Relaxed crystal structures

CsHgTe (Immm), relaxed in r2SCAN+rVV10:
{"group": "Immm", "cell": {"a": 4.674, "b": 9.741, "c": 10.523}, "sites": [["Cs", "4g", 0, 0.2195, 0], ["Hg", "4i", 0, 0, 0.3702], ["Te", "4j", 0.5, 0, 0.2147]]}

Hg3In2Te6 (C2), relaxed in r2SCAN+rVV10:
{"group": "C2", "cell": {"a": 14.25, "b": 6.302, "c": 8.978, "beta": 108.9}, "sites": [["Hg", "2a", 0, 0, 0], ["Hg", "4c", 0.1647, 0.402, 0.8152], ["In", "4c", 0.1653, 0.4184, 0.3378], ["Te", "4c", 0.0046, 0.1404, 0.2902], ["Te", "4c", 0.1522, 0.7017, 0.5737], ["Te", "4c", 0.1586, 0.6662, 0.074]]}

Mg2HgTe3 (Cc), relaxed in r2SCAN+rVV10:
{"group": "Cc", "cell": {"a": 7.917, "b": 13.709, "c": 7.936, "beta": 109.59}, "sites": [["Mg", "4a", 0, 0.0827, 0], ["Mg", "4a", 0.0044, 0.2496, 0.5006], ["Hg", "4a", 0.0025, 0.4159, 0.9991], ["Te", "4a", 0.3739, 0.0854, 0.1207], ["Te", "4a", 0.3771, 0.253, 0.6286], ["Te", "4a", 0.3832, 0.4161, 0.128]]}

Cs2Te (Fm-3m), relaxed in r2SCAN+rVV10:
{"group": "Fm-3m", "cell": {"a": 8.86}, "sites": [["Cs", "8c", 0.25, 0.25, 0.25], ["Te", "4b", 0.5, 0.5, 0.5]]}

Cs2ZnTe (Fm-3m), relaxed in r2SCAN+rVV10:
{"group": "Fm-3m", "cell": {"a": 8.856}, "sites": [["Cs", "8c", 0.25, 0.25, 0.25], ["Zn", "4a", 0, 0, 0], ["Te", "4b", 0.5, 0.5, 0.5]]}
